Relaxed point defects in FeCo (Pm-3m)

Each is one defect in a periodic cell, named by the atoms that it adds and removes. Nearby atoms may have rearranged, and its site needn't be the most stable one. Unless it was free, the lattice is the bulk crystal's, which may come from another functional.

Cu in place of one Fe atom (Co32CuFe31, net moment 148 μB), relaxed in r2SCAN:
64
Lattice="5.6761 -5.6761 -5.6761 5.6761 5.6761 -5.6761 5.6761 5.6761 5.6761" pbc="T T T"
Fe 8.513 0 -8.513
Co 7.093 -1.418 -7.093
Co 7.093 1.418 -7.093
Co 9.936 1.417 -7.094
Fe 5.676 -2.875 -5.676
Fe 5.676 0 -5.676
Fe 8.514 0 -5.676
Fe 8.516 2.837 -5.676
Fe 11.352 2.838 -5.676
Fe 5.676 2.875 -5.676
Co 4.26 -1.418 -4.26
Co 7.093 -1.418 -4.26
Co 4.26 1.418 -4.26
Co 7.093 1.418 -4.26
Co 9.936 1.417 -4.258
Co 9.935 4.26 -4.26
Co 12.77 4.26 -4.26
Co 4.233 -4.233 -4.233
Co 4.233 4.233 -4.233
Co 7.119 4.233 -4.233
Fe 5.676 5.676 -2.875
Fe 2.838 -2.838 -2.838
Fe 5.676 -2.837 -2.837
Fe 2.84 0 -2.84
Fe 5.676 0 -2.838
Fe 8.513 0 -2.84
Fe 2.838 2.838 -2.838
Fe 5.676 2.837 -2.837
Fe 8.514 2.838 -2.838
Fe 11.352 2.84 -2.84
Fe 8.516 5.676 -2.837
Fe 11.352 5.676 -2.838
Co 1.443 -1.443 -1.443
Co 4.258 -1.417 -1.417
Co 7.094 -1.417 -1.417
Co 1.443 1.443 -1.443
Co 4.258 1.417 -1.417
Co 7.094 1.417 -1.417
Co 9.909 1.443 -1.443
Co 4.26 4.26 -1.418
Co 7.093 4.26 -1.418
Co 9.936 4.258 -1.417
Co 7.093 7.093 -1.418
Co 9.936 7.094 -1.417
Cu 0 0 0
Fe 2.801 0 0
Fe 5.676 0 0
Fe 8.551 0 0
Fe 2.84 2.84 0
Fe 5.676 2.838 0
Fe 8.513 2.84 0
Fe 5.676 5.676 0
Fe 8.514 5.676 0
Fe 8.513 8.513 0
Co 1.443 1.443 1.443
Co 4.258 1.417 1.417
Co 7.094 1.417 1.417
Co 4.26 4.26 1.418
Co 7.093 4.26 1.418
Co 7.093 7.093 1.418
Fe 2.838 2.838 2.838
Fe 5.676 2.837 2.837
Fe 5.676 5.676 2.875
Co 4.233 4.233 4.233

Cu in place of one Co atom (Co31CuFe32, net moment 149.8 μB), relaxed in r2SCAN:
64
Lattice="5.6761 -5.6761 -5.6761 5.6761 5.6761 -5.6761 5.6761 5.6761 5.6761" pbc="T T T"
Co 7.095 1.419 -7.095
Co 9.932 1.419 -7.094
Fe 5.676 0.001 -5.676
Fe 8.514 0.001 -5.676
Fe 5.676 2.837 -5.676
Fe 8.514 2.837 -5.676
Fe 11.352 2.838 -5.675
Co 4.266 -4.257 -4.257
Co 7.095 -1.428 -4.257
Co 4.257 1.419 -4.257
Co 7.095 1.419 -4.257
Co 9.933 1.419 -4.257
Co 7.095 4.266 -4.257
Co 9.934 4.256 -4.257
Co 12.771 4.257 -4.257
Fe 5.666 -2.828 -2.828
Fe 5.676 0.001 -2.838
Fe 8.514 0.001 -2.838
Fe 5.676 2.837 -2.838
Fe 8.514 2.837 -2.838
Fe 11.352 2.838 -2.839
Fe 5.666 5.666 -2.828
Fe 8.524 5.666 -2.828
Fe 11.353 5.676 -2.838
Fe 14.189 5.676 -2.838
Co 4.257 -1.419 -1.419
Co 7.095 -1.418 -1.418
Co 1.419 1.419 -1.41
Co 4.258 1.419 -1.42
Co 7.095 1.419 -1.419
Co 9.932 1.419 -1.42
Co 4.257 4.257 -1.419
Co 7.095 4.256 -1.418
Co 9.933 4.257 -1.419
Co 12.771 4.258 -1.42
Co 7.095 7.095 -1.428
Co 9.934 7.095 -1.418
Fe 2.848 -0.01 -0.01
Fe 5.677 0 0
Fe 8.513 0 0
Fe 2.848 2.848 -0.01
Fe 5.677 2.838 0
Fe 8.513 2.838 0
Fe 11.342 2.848 -0.01
Fe 5.676 5.676 0.001
Fe 8.514 5.676 0.001
Fe 8.514 8.514 0.001
Cu 1.419 1.419 1.419
Co 4.248 1.419 1.419
Co 7.095 1.419 1.419
Co 4.258 4.258 1.419
Co 7.095 4.257 1.419
Co 9.932 4.258 1.419
Co 7.095 7.095 1.419
Co 9.932 9.932 1.419
Fe 2.848 2.848 2.848
Fe 5.677 2.838 2.838
Fe 8.513 2.838 2.838
Fe 5.676 5.676 2.837
Fe 8.514 5.676 2.837
Fe 8.514 8.514 2.837
Co 4.257 4.257 4.257
Co 7.095 4.256 4.256
Fe 5.666 5.666 5.666
